Relaxed structures from a DFT study of Mg on Hf's site next to interstitial H in HfO2 (Pca21)

They can include metastable forms and reference structures, such as a clean host or a free molecule. Learned potentials proposed many of the starting structures, and made any amorphous part.

A periodic cell (HHf47MgO96, charge -3), relaxed in r2SCAN:
145
Lattice="-5.2462 -10.0603 5.0588 -5.2462 5.0301 -10.1176 5.2462 -5.0301 -10.1176" pbc="T T T"
Hf -0.18 -1.185 -17.689
O -1.373 -4.879 -16.432
O -1.406 0.191 -16.425
O -0.695 -2.183 -15.858
Hf 0.165 -3.91 -15.163
Hf -2.444 -1.18 -15.161
Hf -2.262 -6.269 -15.094
O -3.867 -5.257 -13.94
O -1.326 -4.614 -13.853
O -3.842 -0.173 -13.925
O -1.204 0.197 -13.909
O -4.554 -2.859 -13.391
O -4.585 -7.937 -13.292
O 0.698 -2.854 -13.336
O -1.969 -2.089 -13.3
O -1.993 -7.149 -13.229
Hf -2.799 -8.925 -12.654
Hf -5.415 -6.202 -12.663
Hf -0.179 -6.189 -12.719
Hf -2.829 -3.85 -12.658
Hf 2.467 -3.841 -12.628
Hf -0.177 -1.177 -12.641
Hf -2.785 1.172 -12.648
O -4.026 -10.262 -11.37
O -1.404 -9.868 -11.388
O -4.034 -5.224 -11.4
O 1.219 -5.234 -11.389
O -1.412 -4.824 -11.368
O 3.82 -4.833 -11.362
O -4.035 -0.201 -11.397
O -1.414 0.187 -11.369
O -5.943 -2.166 -10.895
O -3.307 -7.913 -10.788
O -5.936 -7.186 -10.829
O -0.684 -7.175 -10.784
O -3.32 -2.859 -10.838
O 1.918 -2.87 -10.806
O -0.687 -2.164 -10.806
O -3.336 2.163 -10.848
Hf -2.442 -11.245 -10.122
Hf -5.07 -8.867 -10.107
Hf 0.173 -8.871 -10.132
Hf -2.439 -6.198 -10.122
Hf 2.786 -6.213 -10.111
Hf -5.081 -3.86 -10.138
Hf 0.155 -3.884 -10.122
Hf -2.456 -1.188 -10.108
Hf -5.076 1.167 -10.127
O -1.215 -9.855 -8.861
O -3.831 -5.217 -8.876
O -6.408 -4.833 -8.856
O -3.825 -0.173 -8.876
O -6.469 0.2 -8.861
O -3.832 -10.261 -8.846
O 1.4 -5.23 -8.849
O -1.214 -4.844 -8.843
O 4.001 -4.847 -8.829
O -1.212 0.189 -8.837
O -7.179 -2.168 -8.494
O -4.506 -2.833 -8.397
O -1.921 -12.215 -8.299
O -4.549 -7.907 -8.275
O 0.701 -7.905 -8.278
O -7.151 -7.236 -8.333
O -1.929 -7.191 -8.278
O 3.315 -7.196 -8.267
O 0.694 -2.875 -8.281
O -1.915 -2.168 -8.286
O -4.554 2.16 -8.293
Hf -0.155 -11.214 -7.595
Hf -2.8 -8.885 -7.587
Hf 2.452 -8.915 -7.585
Hf -0.178 -6.207 -7.578
Hf 2.446 -3.856 -7.58
Hf -5.458 -1.236 -7.616
Hf -0.176 -1.175 -7.571
Hf -2.799 1.156 -7.575
Hf -5.41 -6.182 -7.545
Hf -2.844 -3.859 -7.548
Hf -7.924 -3.723 -7.423
O 1.216 -10.235 -6.36
O -3.988 -5.275 -6.352
O -6.782 -5.06 -6.403
O -4.027 -10.268 -6.316
O -1.408 -9.867 -6.33
O -9.331 -5.176 -6.281
O 1.225 -5.225 -6.321
O -1.389 -4.813 -6.324
O -4.053 -0.225 -6.341
O -1.42 0.188 -6.305
O -6.245 -2.521 -6.211
O -0.724 -12.219 -5.776
O 1.938 -7.899 -5.764
O -0.698 -7.191 -5.766
O -3.362 -2.823 -5.795
O 1.928 -2.847 -5.771
O -0.697 -2.159 -5.754
O -3.336 2.153 -5.759
O -3.306 -7.926 -5.744
O -5.945 -7.245 -5.736
O -8.635 -2.84 -5.642
Hf -2.459 -11.226 -5.061
Hf 0.18 -8.91 -5.08
Hf -2.496 -6.169 -5.077
Hf 0.175 -3.852 -5.063
Hf -2.47 -1.201 -5.059
Hf 0.131 -13.91 -5.03
Hf -5.076 -8.898 -5.045
Hf -7.72 -6.206 -5.037
Mg -5.052 -3.797 -4.975
H -5.6 -1.34 -4.542
O -3.842 -10.273 -3.772
O -1.229 -9.86 -3.805
O -9.132 -5.254 -3.772
O -3.842 -5.249 -3.783
O -6.52 -4.814 -3.819
O -1.224 -4.828 -3.817
O -3.789 -0.131 -3.785
O -1.181 0.213 -3.768
O -1.925 -12.232 -3.253
O -4.561 -7.899 -3.237
O -7.173 -7.207 -3.208
O -1.935 -7.188 -3.239
O 0.702 -2.848 -3.243
O -1.915 -2.148 -3.233
O -4.535 -2.879 -3.069
Hf -0.181 -6.195 -2.56
Hf -5.422 -6.149 -2.59
Hf -2.828 -3.844 -2.556
Hf -2.807 -8.873 -2.532
Hf -0.138 -1.138 -2.519
O -1.417 -9.868 -1.274
O -4.042 -5.221 -1.277
O -1.388 -4.812 -1.29
O -4.041 -10.246 -1.236
O -3.331 -7.88 -0.745
O -5.937 -7.19 -0.69
O -0.687 -2.148 -0.689
O -3.278 -2.904 -0.64
Hf -2.46 -6.177 -0.071
Hf -2.448 -11.204 0.042
Hf -5.044 -8.868 0.045
O -3.836 -5.223 1.24
O -3.785 -10.217 1.315
O -4.518 -7.873 1.867
